Relaxed crystal structures

ScWN3 (R3c), relaxed in r2SCANh:
{"group": "R3c", "cell": {"a": 5.308, "c": 14.144}, "sites": [["Sc", "6a", 0, 0, 0], ["W", "6a", 0, 0, 0.2212], ["N", "18b", 0.0549, 0.34, 0.2781]]}

Sc2InTe4 (Cmcm), relaxed in r2SCAN:
{"group": "Cmcm", "cell": {"a": 4.104, "b": 13.848, "c": 14.698}, "sites": [["Sc", "8f", 0, 0.3641, 0.0637], ["In", "4c", 0, 0.1024, 0.25], ["Te", "4a", 0, 0, 0], ["Te", "4c", 0, 0.4457, 0.25], ["Te", "8f", 0, 0.2734, 0.6156]]}

InAl2N3 (Cmc21), no spin, relaxed in r2SCAN:
{"group": "Cmc2_1", "cell": {"a": 3.23, "b": 17.02, "c": 5.225}, "sites": [["In", "4a", 0, 0.4418, 0], ["Al", "4a", 0, 0.119, 0.0044], ["Al", "4a", 0, 0.7731, -0.0023], ["N", "4a", 0, 0.4339, 0.4127], ["N", "4a", 0, 0.1254, 0.3618], ["N", "4a", 0, 0.777, 0.371]]}
